Relaxed structures: Ba2SnSb2

In Ba2SnSb2, a fraction x of the Ba atoms was replaced by Ca. Every composition used one cell of 10 atoms with 4 of these sites, and the atoms and the lattice relaxed.

Ba2SnSb2 (C2/m), relaxed in PBEsol (VASP):
{"group": "C2/m", "cell": {"a": 8.582, "b": 10.107, "c": 4.815, "beta": 124.1}, "sites": [["Ba", "4g", 0, 0.2845, 0], ["Sb", "4i", 0.2086, 0.5, 0.7088], ["Sn", "2c", 0, 0, 0.5]]}

BaCaSnSb2 (C2), relaxed in PBEsol (VASP):
{"group": "C2", "cell": {"a": 8.607, "b": 9.579, "c": 4.557, "beta": 121.91}, "sites": [["Ba", "2a", 0, 0.2838, 0], ["Ca", "2a", 0, 0.7197, 0], ["Sb", "4c", 0.2052, 0.5049, 0.7063], ["Sn", "2b", 0, 0.9868, 0.5]]}

Ca2SnSb2 (C2/m), relaxed in PBEsol (VASP):
{"group": "C2/m", "cell": {"a": 8.534, "b": 8.922, "c": 4.366, "beta": 120.74}, "sites": [["Ca", "4g", 0, 0.2821, 0], ["Sb", "4i", 0.2041, 0.5, 0.7046], ["Sn", "2c", 0, 0, 0.5]]}
